Relaxed structures: Fm-3m NaF(100) on P42/mnm SnO2(100)

3 cells of NaF(100) on 2 of SnO2(100), with [011] along [001]; the film is strained by −0.3% and −1.4% in the plane and +0.5% along its normal. The learned potential PET-MAD placed the film on the substrate, for up to three pairs of terminations. DFT then relaxed up to 6 Å on each side of the interface, with the rest of the substrate held and the rest of the film rigid, and the same atoms of each slab alone.

The interface (24 F, 24 Na, 32 O and 16 Sn atoms), relaxed in r2SCAN+rVV10:
96
Lattice="3.2048 0 0 0 9.5039 0 0 0 50.4" pbc="T T F"
O 3.204 1.725 6.696
O 3.204 6.477 6.696
Sn 1.601 2.321 7.73
Sn 1.601 7.073 7.73
O 0 3.425 8.589
O 0 8.177 8.589
O 1.601 0.973 9.247
O 1.601 5.725 9.247
Sn 3.203 0.005 10.132
Sn 3.203 4.757 10.132
O 1.601 3.822 11.04
O 1.601 8.574 11.04
O 0 1.451 11.591
O 0 6.203 11.591
Sn 1.602 2.376 12.504
Sn 1.602 7.128 12.504
O 0 3.3 13.427
O 0 8.052 13.427
O 1.602 0.923 13.956
O 1.602 5.676 13.956
Sn 0 0 14.88
Sn 0 4.752 14.88
O 1.602 3.828 15.803
O 1.602 8.58 15.803
O 0 1.452 16.332
O 0 6.204 16.332
Sn 1.602 2.376 17.256
Sn 1.602 7.128 17.256
O 0 3.3 18.179
O 0 8.052 18.179
O 1.602 0.923 18.708
O 1.602 5.676 18.708
Sn 0 0 19.632
Sn 0 4.752 19.632
O 1.603 3.827 20.496
O 1.603 8.558 20.571
O 0 1.448 21.075
O 0 6.173 21.133
Sn 1.603 2.423 21.96
Sn 1.603 7.094 22.047
O 0 3.395 22.79
O 0.001 8.076 22.948
O 1.603 1.039 23.453
O 1.603 5.792 23.637
Sn 0.001 0.03 24.324
Sn 0 4.633 24.443
O 1.603 3.664 25.18
O 1.603 9.003 25.446
F 0.001 5.7 26.244
Na 1.603 7.146 26.873
Na 1.604 3.405 27.377
F 0.002 1.96 27.633
Na 1.604 0.376 27.669
F 0.001 8.331 27.773
F 1.604 3.715 29.702
Na 0.002 2.052 29.88
Na 0.002 8.352 29.94
F 1.604 0.487 29.97
Na 0.002 5.276 29.965
F 1.604 6.759 29.984
Na 1.604 0.48 32.217
F 0.002 2.094 32.189
Na 1.604 3.65 32.205
F 0.002 5.211 32.223
Na 1.604 6.823 32.239
F 0.002 8.399 32.248
F 1.604 0.484 34.519
Na 0.002 2.068 34.519
F 1.604 3.652 34.519
Na 0.002 5.235 34.519
F 1.604 6.819 34.519
Na 0.002 8.403 34.519
Na 1.604 0.484 36.804
F 0.002 2.068 36.804
Na 1.604 3.652 36.804
F 0.002 5.235 36.804
Na 1.604 6.819 36.804
F 0.002 8.403 36.804
F 1.604 0.484 39.089
Na 0.002 2.068 39.089
F 1.604 3.652 39.089
Na 0.002 5.235 39.089
F 1.604 6.819 39.089
Na 0.002 8.403 39.089
Na 1.61 0.487 41.39
F 0.009 2.071 41.384
Na 1.61 3.655 41.39
F 0.009 5.239 41.384
Na 1.61 6.823 41.39
F 0.009 8.407 41.384
F 1.607 0.482 43.708
Na 0.003 2.065 43.67
F 1.607 3.65 43.708
Na 0.003 5.233 43.67
F 1.607 6.818 43.708
Na 0.003 8.401 43.67

The strained slab of Fm-3m NaF(100) alone (24 F and 24 Na atoms), relaxed in r2SCAN+rVV10:
48
Lattice="3.2048 0 0 0 9.5039 0 0 0 30.24" pbc="T T F"
Na 1.609 0.482 7.098
F 0.007 2.065 7.082
Na 1.609 3.649 7.098
F 0.008 5.233 7.084
Na 1.611 6.818 7.102
F 0.007 8.402 7.083
F 1.606 0.485 9.39
Na 0.003 2.069 9.385
F 1.607 3.652 9.39
Na 0.004 5.235 9.387
F 1.607 6.821 9.39
Na 0.001 8.406 9.386
Na 1.606 0.486 11.687
F 0.003 2.07 11.687
Na 1.604 3.654 11.687
F 0.003 5.238 11.688
Na 1.606 6.822 11.689
F 0.004 8.406 11.687
F 1.604 0.488 13.985
Na 0.002 2.072 13.985
F 1.604 3.656 13.985
Na 0.002 5.239 13.985
F 1.604 6.824 13.985
Na 0.002 8.408 13.985
Na 1.604 0.488 16.27
F 0.002 2.072 16.27
Na 1.604 3.656 16.27
F 0.002 5.239 16.27
Na 1.604 6.824 16.27
F 0.002 8.408 16.27
F 1.604 0.488 18.555
Na 0.002 2.072 18.555
F 1.604 3.656 18.555
Na 0.002 5.239 18.555
F 1.604 6.824 18.555
Na 0.002 8.408 18.555
F 0.009 2.075 20.85
F 0.009 5.243 20.85
F 0.009 8.411 20.85
Na 1.61 0.491 20.856
Na 1.61 3.659 20.856
Na 1.61 6.827 20.856
Na 0.003 2.069 23.137
Na 0.003 5.237 23.137
Na 0.003 8.405 23.137
F 1.606 0.486 23.174
F 1.606 3.654 23.174
F 1.606 6.822 23.174
